Relaxed surfaces of ZnSeGaAs2Al (P3m1)

Miller indices refer to the conventional cell with roughly a = 4.0 Å, c = 9.8 Å. A slab's termination, or an adsorbate's site, needn't be the most stable one. Unless it was free, the lattice is the bulk crystal's, which may come from another functional.

A (11-20) slab (6 Al, 12 As, 6 Ga, 6 Se and 6 Zn atoms), relaxed in r2SCAN:
36
Lattice="6.946 0 0 0 9.8325 0 0 0 23.9657" pbc="T T F"
As 1.245 4.118 6.728
As 3.543 7.367 6.726
Se 5.766 0.972 6.84
Al 1.446 6.461 7.447
Zn 3.691 9.639 7.434
Ga 6.078 3.257 7.458
Zn 6.87 0.1 8.874
Ga 2.227 3.435 8.874
Al 4.525 6.716 8.868
Se 2.239 0.977 9.005
As 4.544 4.233 9.026
As 6.852 7.509 8.98
Se 5.723 0.976 10.948
As 1.098 4.221 10.932
As 3.409 7.481 10.941
Zn 3.398 0.072 11.027
Ga 5.724 3.435 11.036
Al 1.078 6.716 11.007
Zn 6.871 0.072 12.938
Ga 2.251 3.435 12.93
Se 2.25 0.976 13.018
As 4.571 4.221 13.034
Al 4.551 6.716 12.959
As 6.882 7.481 13.025
As 1.071 4.233 14.94
Se 5.712 0.977 14.961
As 3.379 7.509 14.986
Zn 3.397 0.1 15.092
Ga 5.7 3.435 15.091
Al 1.052 6.716 15.098
Ga 2.605 3.257 16.508
Al 4.919 6.461 16.519
Zn 0.217 9.639 16.532
Se 2.293 0.972 17.126
As 4.718 4.118 17.237
As 0.07 7.367 17.24

A (01-14) slab (6 Al, 12 As, 6 Ga, 6 Se and 6 Zn atoms), relaxed in r2SCAN with the first 12 atoms held:
36
Lattice="4.0103 0 0 0 17.0196 0 0 0 24.0421" pbc="T T F"
Al 0 0.056 10.991
As 2.005 1.453 11.021
Se 2.005 7.153 10.983
Ga 0 11.406 10.986
As 2.005 12.806 11.013
Zn 0 5.685 11.053
Al 2.005 2.891 12.997
As 0 4.288 13.027
Se 0 9.988 12.989
Ga 2.005 14.241 12.992
As 0 15.64 13.019
Zn 2.005 8.52 13.059
Se 2.005 1.591 6.787
As 2.005 7.251 6.816
As 2.005 12.954 6.808
Zn 0 0.417 7.427
Ga 0 6.092 7.499
Al 0 11.812 7.458
Zn 2.005 2.72 8.931
Ga 2.005 8.531 8.926
Al 2.005 14.238 8.932
Se 0 4.255 9.007
As 0 9.937 9.011
As 0 15.629 9.013
Ga 0 0.055 15.026
As 2.005 1.443 15.029
As 2.005 7.096 15.019
Se 2.005 12.764 14.971
Al 0 5.689 15.077
Zn 0 11.246 15.194
Zn 2.005 14.588 16.505
Ga 2.005 3.294 16.602
Al 2.005 8.936 16.59
Se 0 15.751 17.117
As 0 4.459 17.248
As 0 10.074 17.298

A (01-13) slab (5 Al, 10 As, 5 Ga, 5 Se and 5 Zn atoms), relaxed in r2SCAN with the first 10 atoms held:
30
Lattice="4.0103 0 0 -2.0051 14.326 0 0 0 25.2337" pbc="T T F"
Al 2.005 13.831 10.888
As 2.005 0.885 11.113
Zn 0 5.071 11.737
Se 2.005 6.534 11.874
Ga 0 10.744 12.472
As 2.005 12.126 12.695
Al 2.005 2.031 13.271
As 0 3.411 13.496
Zn 2.005 7.596 14.121
Se 0 9.06 14.257
Se 2.005 1.681 6.915
Zn 0 0.486 7.364
As 2.005 7.187 7.709
Ga 0 5.943 8.211
As 2.005 12.719 8.58
Al 0 11.476 8.975
Zn 2.005 2.459 9.26
Se 0 3.942 9.489
Ga 2.005 8.112 10.001
As 0 9.505 10.301
As 2.005 0.287 15.02
Ga 2.005 13.208 14.971
Al 0 4.517 15.748
As 2.005 5.906 15.842
Zn 0 10.245 16.672
Ga 2.005 1.894 16.848
Se 2.005 11.671 16.758
Al 2.005 7.591 17.61
As 0 2.946 17.671
As 0 8.585 18.446

A (11-21) slab (12 Al, 24 As, 12 Ga, 12 Se and 12 Zn atoms), relaxed in r2SCAN with the first 28 atoms held:
72
Lattice="10.6189 0 0 -4.5435 13.128 0 0 0 25.7282" pbc="T T F"
Zn 7.615 6.311 10.719
Zn 5.344 12.875 10.719
Se -1.408 4.413 10.899
Se -3.68 10.977 10.899
Ga 0.864 5.199 11.39
Ga -1.407 11.763 11.39
As 2.35 3.263 11.547
As 0.078 9.827 11.547
Al 4.651 4.06 12.044
Al 2.379 10.624 12.044
As 6.133 2.123 12.2
As 3.861 8.687 12.2
Zn 8.373 2.898 12.683
Zn 6.101 9.462 12.683
Se 9.968 1 12.864
Se 7.696 7.564 12.864
Ga 1.622 1.786 13.355
Ga -0.65 8.35 13.355
As 0.836 6.414 13.512
As -1.436 12.978 13.512
Al 5.408 0.647 14.008
Al 3.136 7.211 14.008
As 4.619 5.274 14.165
As 2.347 11.838 14.165
Zn 6.858 6.049 14.648
Zn 4.586 12.613 14.648
Se 8.453 4.151 14.829
Se 6.182 10.715 14.829
Se -3.034 11.256 6.917
As 3.149 3.266 7.39
As 0.778 9.918 7.395
Ga -0.966 11.513 7.82
As 6.87 2.182 8.03
As 4.585 8.812 8.021
Ga 2.257 5.184 8.256
Al 2.889 10.409 8.516
Al 5.263 3.829 8.566
Zn 6.811 9.696 8.596
Se 0.055 1.178 8.843
Se -2.265 7.717 8.87
Zn 8.886 2.729 9.151
Ga -0.142 8.704 9.295
Ga 2.247 1.981 9.417
As 3.835 0.108 9.571
As 1.554 6.842 9.718
Al 6.133 0.921 10.001
Al 3.962 7.61 9.998
As 5.352 5.564 10.246
As 3.091 12.116 10.239
Ga 0.102 4.98 15.372
As -0.653 9.633 15.447
Ga -2.217 11.571 15.389
As 1.609 3.035 15.481
Al 3.896 3.857 16.04
As 3.157 8.449 16.142
Al 1.634 10.407 16.059
As 5.395 1.899 16.17
Zn 7.734 2.294 16.179
Se 7.058 7.474 16.71
Ga 1.003 1.149 16.834
Zn 5.343 9.449 16.813
Se 9.257 0.634 16.944
Ga -1.126 7.785 16.863
Al 2.335 6.603 17.439
Al 0.109 13.114 17.431
As 0.009 5.896 17.689
As -2.24 12.498 17.689
Zn 5.54 6.114 17.803
As 3.719 4.826 18.326
As 1.387 11.325 18.309
Zn 3.726 11.595 18.364
Se 5.53 10.328 18.97
